NaScCdCl6 (P3)

NaScCdCl6 was derived from NaLaCdF6 (P3; itself a constructed crystal) by replacing La by Sc, then replacing F by Cl.

HSE06: hybrid DFT (our DFT code), gave the structure
r2SCAN: meta-GGA DFT (our DFT code), relaxed for itself
r2SCAN+SOC: meta-GGA DFT (our DFT code), relaxed for itself

Computing times, on virtual CPUs of a shared AMD EPYC server
Method | k-points | One run
HSE06 (our DFT code) | 4×4×7 | 85 s on 2 CPUs
r2SCAN (our DFT code) | 4×4×7 | 42 s on 1 CPU
MGGAC (VASP) | 4×4×7 | not given
r2SCAN+SOC (our DFT code) | 4×4×7 | 52 s on 2 CPUs
DD-RSH-CAM (our DFT code) | 3×3×4 | 1.7 min on 1 CPU
One run is the wall time to compute the 9-atom cell from scratch, at fixed geometry with those k-points, plus any analysis of its bands, orbitals and charges, which differs between methods. One run of DD-RSH-CAM (our DFT code) leaves out the run for its permittivity.

The cell's proportions changed by 24% as it relaxed. A machine-learned potential finds that this structure, once disturbed, distorts and gains at least 125 meV per atom.

{"space_group": "P3 (No. 143)", "abc_angstrom": [8.113, 8.113, 3.563], "angles": [90, 90, 120], "sites": [["Cl", "3d", 0.1331, 0.4228, 0.7824], ["Cl", "3d", 0.3948, 0.2744, 0.2798], ["Na", "1a", 0, 0, 0.062], ["Cd", "1c", 0.6667, 0.3333, 0.7817], ["Sc", "1b", 0.3333, 0.6667, 0.2814]]}

Sc has 6 Cl at 2.55 Å.

Property | HSE06 | r2SCAN | r2SCAN+SOC
Band gap (eV) | 3.89 | 3.01 | 2.98
Formation energy (eV/atom) | −1.713 | −1.860 | −1.859
Volume per atom (Å³) | 22.57 | 21.91 | 21.91
Harmonic-mean electron mass (m_e) | n/a | 2.115 | 2.112
Highest TO phonon at Γ (cm⁻¹) | 305 | 300 | n/a

The hybrid DD-RSH-CAM in our DFT code disagrees on the band gap, giving 5.50 eV. LDA in the program Quantum ESPRESSO disagrees on the volume per atom, giving 19.77 Å³.

At 0 K, HSE06 finds no imaginary vibration at the zone centre, though PBEsol in our DFT code finds it unstable against strain.